Relaxed structures from a DFT study of these cases:
- the reaction OH* + H2 → H* + H2O on amorphous MoO3 with 4.1 OH per nm² (a model of molybdenum's native oxide)
- the reaction H2 → H* + H* on amorphous MoO3 with 4.1 OH per nm² (a model of molybdenum's native oxide)
- H2 adsorbed on amorphous MoO3 with 4.1 OH per nm² (a model of molybdenum's native oxide)

They can include metastable forms and reference structures, such as a clean host or a free molecule. Learned potentials proposed many of the starting structures, and made any amorphous part.

A slab (H8Mo24O75), relaxed in r2SCAN+rVV10 with the first 43 atoms held:
107
Lattice="13 0 0 -6.5 11.2583 0 0 0 27.5" pbc="T T F"
O -2.15 4.494 6
O -0.95 9.185 7.228
O 8.567 1.091 7.396
Mo -2.117 4.834 7.626
O -1.539 6.527 7.747
O 6.435 5.624 7.984
O 9.152 5.327 8.115
O -0.499 4.086 8.322
O 10.257 3.019 8.43
O 5.812 8.746 8.506
O 2.169 2.164 8.592
O 3.189 4.625 8.637
Mo -1.074 8.255 8.609
O 0.763 7.199 8.722
Mo 8.962 1.84 8.828
O 2.924 8.847 8.979
O 7.749 3.328 9.081
Mo 7.602 5.463 9.164
O -2.623 8.65 9.317
O 4.824 2.537 9.488
Mo 2.947 3.269 9.6
O 0.022 9.267 9.84
O 9.829 0.616 9.915
O -0.38 1.605 9.936
O 7.693 7.056 9.885
Mo 1.635 8.255 9.87
Mo -0.29 3.282 9.985
O -5.095 9.765 10.029
O 7.378 1.193 10.089
Mo 6.277 8.704 10.109
O -2.503 11.09 10.23
Mo 6.331 2.698 10.397
O 1.331 3.843 10.587
O 6.424 4.612 10.554
O -1.199 6.78 10.633
O 5.244 7.024 10.683
O 5.21 9.742 10.908
Mo -3.538 9.984 10.949
O 9.081 5.018 10.977
O -1.529 3.874 11.064
O 2.178 7.141 11.236
O 3.85 4.557 11.278
O 2.118 9.838 11.312
O 3.062 2.049 11.42
Mo 9.019 0.252 11.618
O 9.075 2.451 11.682
Mo 4.916 5.757 11.887
O -2.739 8.569 11.958
O 5.963 2.441 12.051
Mo 9.672 4.032 12.275
Mo -1.512 7.237 12.261
O -4.087 10.905 12.342
O 7.038 8.259 12.426
O 10.321 0.201 12.657
O 0.172 7.728 12.749
O 7.541 0.524 12.845
O 0.865 2.066 12.923
O -2.138 5.754 12.949
Mo 2.765 1.706 13.103
O 6.118 5.14 13.112
O 3.901 6.66 13.075
Mo 1.966 7.104 13.212
O 11.091 3.063 13.485
O 4.551 0.727 13.58
O 8.599 4.361 13.609
O 3.333 3.104 13.842
Mo 6.272 1.177 13.97
O 1.465 5.666 13.967
Mo -0.504 2.209 14.16
Mo 7.072 8.332 14.164
O -1.837 8.116 14.389
O 2.217 8.306 14.395
O 6.498 2.864 14.593
O -4.533 9.195 14.724
O 12.017 0.646 14.773
O 5.649 9.134 14.826
O 2.12 0.802 14.854
Mo 6.787 4.75 14.921
O 7.334 6.648 14.868
H -2.279 10.798 14.852
H 2.872 9.586 15.048
O 6.567 0.252 15.335
H 0.302 5.605 15.44
O 3.345 10.394 15.387
O 0.062 3.108 15.489
O -2.486 10.453 15.746
O 5.379 5.011 15.767
O -0.53 5.676 15.947
H 8.871 6.664 15.947
Mo -2.358 8.438 16.011
H 8.924 4.085 16.287
O 7.987 4.418 16.266
Mo 4.899 10.512 16.326
O -3.3 6.859 16.425
Mo -4.369 11.104 16.376
O -6.101 10.704 16.626
O 10.468 3.469 16.722
O -1.013 8.318 16.99
H 10.807 1.646 17.072
Mo -1.245 4.54 17.211
O 10.986 0.719 17.35
O -3.778 9.361 17.323
O 4.796 9.264 17.429
O 2.489 0.961 17.564
H -4.438 8.822 17.77
O -0.171 3.707 18.181
H -1.985 5.524 18.388

A slab (H8Mo24O75), relaxed in r2SCAN+rVV10 with the first 43 atoms held:
107
Lattice="13 0 0 -6.5 11.2583 0 0 0 27.5" pbc="T T F"
O -2.15 4.494 6
O -0.95 9.185 7.228
O 8.567 1.091 7.396
Mo -2.117 4.834 7.626
O -1.539 6.527 7.747
O 6.435 5.624 7.984
O 9.152 5.327 8.115
O -0.499 4.086 8.322
O 10.257 3.019 8.43
O 5.812 8.746 8.506
O 2.169 2.164 8.592
O 3.189 4.625 8.637
Mo -1.074 8.255 8.609
O 0.763 7.199 8.722
Mo 8.962 1.84 8.828
O 2.924 8.847 8.979
O 7.749 3.328 9.081
Mo 7.602 5.463 9.164
O -2.623 8.65 9.317
O 4.824 2.537 9.488
Mo 2.947 3.269 9.6
O 0.022 9.267 9.84
O 9.829 0.616 9.915
O -0.38 1.605 9.936
O 7.693 7.056 9.885
Mo 1.635 8.255 9.87
Mo -0.29 3.282 9.985
O -5.095 9.765 10.029
O 7.378 1.193 10.089
Mo 6.277 8.704 10.109
O -2.503 11.09 10.23
Mo 6.331 2.698 10.397
O 1.331 3.843 10.587
O 6.424 4.612 10.554
O -1.199 6.78 10.633
O 5.244 7.024 10.683
O 5.21 9.742 10.908
Mo -3.538 9.984 10.949
O 9.081 5.018 10.977
O -1.529 3.874 11.064
O 2.178 7.141 11.236
O 3.85 4.557 11.278
O 2.118 9.838 11.312
O 3.04 2.05 11.443
Mo 9.025 0.251 11.621
O 9.073 2.45 11.705
Mo 4.909 5.761 11.885
O -2.713 8.59 11.975
O 5.97 2.444 12.055
Mo 9.672 4.039 12.279
Mo -1.508 7.234 12.258
O -4.088 10.901 12.346
O 7.112 8.264 12.36
O 10.323 0.198 12.664
O 7.534 0.508 12.843
O 0.16 7.738 12.773
O -2.138 5.75 12.935
O 0.857 2.055 13.01
Mo 2.752 1.695 13.126
O 6.122 5.123 13.099
O 3.916 6.668 13.072
Mo 1.947 7.057 13.214
O 11.101 3.103 13.498
O 4.567 0.715 13.594
O 8.614 4.396 13.618
O 1.478 5.565 13.83
O 3.348 3.078 13.87
Mo 6.281 1.16 13.98
Mo 7.06 8.376 14.095
Mo -0.517 2.274 14.242
O -1.89 8.007 14.44
O 2.2 8.165 14.495
O 6.562 2.85 14.622
O 5.658 9.276 14.647
O -4.509 9.133 14.746
O 11.969 0.741 14.906
O 2.155 0.756 14.881
Mo 6.728 4.737 14.907
O 7.143 6.714 14.855
H -2.251 10.709 14.912
H 2.844 9.496 15.056
O 6.576 0.229 15.34
O 3.307 10.33 15.359
O 0.061 3.245 15.513
O 5.309 4.925 15.752
O -2.471 10.366 15.802
H -0.828 4.682 15.871
H 8.497 6.856 15.925
O -1.573 5.305 16.038
Mo -2.471 8.357 16.025
O 7.995 4.627 16.219
Mo 4.868 10.44 16.287
O -3.628 6.826 16.372
Mo -4.382 11.064 16.405
O 10.179 2.917 16.575
O -6.11 10.68 16.621
Mo 9.879 4.594 16.791
O -1.189 8.087 17.05
H 10.669 1.435 17.148
O 4.86 9.084 17.263
O 10.923 0.518 17.446
O -3.83 9.317 17.364
O 2.471 0.917 17.598
H -4.504 8.814 17.835
O 9.908 4.852 18.446
H 11.47 1.463 22.804
H 11.08 2.063 22.996
